Relaxed structures: Im-3m Li(110) on P21/m ZrTe3(001)

8 cells of Li(110) on 3 of ZrTe3(001), with [001] along [1-10]; the film is strained by +4.3% and −1.0% in the plane and −1.8% along its normal. The learned potential PET-MAD placed the film on the substrate, for up to three pairs of terminations. DFT then relaxed up to 6 Å on each side of the interface, with the rest of the substrate held and the rest of the film rigid, and the same atoms of each slab alone.

The interface (Li40Te36Zr12), relaxed in r2SCAN+rVV10:
88
Lattice="3.9717 5.9159 0 -7.9433 5.9159 0 0 0 43.2" pbc="T T F"
Te -6.947 6.913 7.316
Te -2.975 6.913 7.316
Te 0.996 6.913 7.316
Te -2.98 3.787 7.366
Te 0.992 3.787 7.366
Te -2.98 9.703 7.366
Zr -0.992 2.375 9.033
Zr -4.963 8.291 9.033
Zr -0.992 8.291 9.033
Te -4.964 5.337 10.178
Te -0.992 5.337 10.178
Te 2.979 5.337 10.178
Te -2.979 2.366 11.237
Te 0.993 2.366 11.237
Te -2.979 8.283 11.237
Zr -6.95 5.329 12.373
Zr -2.979 5.329 12.373
Zr 0.993 5.329 12.373
Te -4.965 3.914 14.039
Te -0.993 3.914 14.039
Te -4.965 9.83 14.039
Te -0.993 0.789 14.112
Te -4.965 6.705 14.112
Te -0.993 6.705 14.112
Te -2.979 2.373 17.414
Te 0.993 2.372 17.414
Te -2.979 8.288 17.414
Te -2.979 5.163 17.487
Te 0.993 5.163 17.487
Te -2.979 11.079 17.487
Zr -4.965 3.748 19.153
Zr -0.993 3.748 19.153
Zr -4.965 9.664 19.153
Te -0.988 0.789 20.314
Te -4.971 6.711 20.299
Te -0.985 6.701 20.292
Te -2.974 3.738 21.343
Te -2.983 9.663 21.345
Te 0.995 3.739 21.355
Zr -6.94 6.707 22.447
Zr -2.973 6.698 22.416
Zr 0.981 6.695 22.439
Te -1.021 2.24 24.23
Te -4.948 5.223 24.177
Te -1.007 5.22 24.212
Te 2.994 5.249 24.238
Te -4.925 8.163 24.232
Te -1.002 8.189 24.156
Li 1.056 3.68 25.82
Li -2.867 6.696 25.808
Li 0.281 6.764 26.175
Li -1.795 3.736 26.517
Li -5.745 6.641 26.455
Li -3.937 9.677 26.455
Li -0.788 0.803 26.6
Li -4.85 3.727 26.551
Li 2.133 5.118 28.844
Li -0.76 5.275 28.85
Li -1.874 8.136 28.831
Li -2.808 2.203 28.901
Li 0.236 2.326 28.864
Li -6.773 5.216 28.927
Li -3.724 5.202 28.852
Li -4.776 8.105 28.929
Li -0.752 0.724 31.45
Li -4.724 3.682 31.45
Li -1.745 3.682 31.45
Li 1.234 3.682 31.45
Li -5.717 6.64 31.45
Li -2.738 6.64 31.45
Li 0.241 6.64 31.45
Li -3.731 9.598 31.45
Li -2.733 2.204 33.834
Li 0.246 2.204 33.834
Li -6.704 5.162 33.834
Li -3.725 5.162 33.834
Li -0.747 5.162 33.834
Li 2.232 5.162 33.834
Li -4.718 8.12 33.834
Li -1.74 8.12 33.834
Li -0.759 0.736 36.166
Li -4.73 3.693 36.166
Li -1.752 3.693 36.166
Li 1.227 3.693 36.166
Li -5.723 6.652 36.166
Li -2.744 6.651 36.166
Li 0.234 6.652 36.166
Li -3.737 9.609 36.166

The strained slab of Im-3m Li(110) alone (Li40), relaxed in r2SCAN+rVV10:
40
Lattice="3.9717 5.9159 0 -7.9433 5.9159 0 0 0 23.04" pbc="T T F"
Li -0.727 0.717 6.808
Li -4.699 3.675 6.808
Li -1.72 3.675 6.808
Li 1.259 3.675 6.808
Li -5.692 6.633 6.808
Li -2.713 6.633 6.808
Li 0.266 6.633 6.808
Li -3.706 9.591 6.808
Li -2.702 2.186 9.138
Li 0.277 2.185 9.138
Li -6.673 5.143 9.138
Li -3.695 5.143 9.138
Li -0.716 5.143 9.138
Li 2.263 5.143 9.138
Li -4.687 8.101 9.138
Li -1.709 8.101 9.138
Li -0.719 0.704 11.517
Li -4.691 3.662 11.517
Li -1.712 3.662 11.517
Li 1.267 3.662 11.517
Li -5.684 6.62 11.517
Li -2.705 6.62 11.517
Li 0.274 6.62 11.517
Li -3.698 9.578 11.517
Li -2.7 2.184 13.9
Li 0.279 2.184 13.9
Li -6.671 5.142 13.9
Li -3.693 5.142 13.9
Li -0.714 5.142 13.9
Li 2.265 5.142 13.9
Li -4.685 8.1 13.9
Li -1.707 8.1 13.9
Li -0.726 0.716 16.232
Li -4.697 3.674 16.232
Li -1.719 3.674 16.232
Li 1.26 3.673 16.232
Li -5.69 6.631 16.232
Li -2.712 6.631 16.232
Li 0.267 6.631 16.232
Li -3.705 9.589 16.232
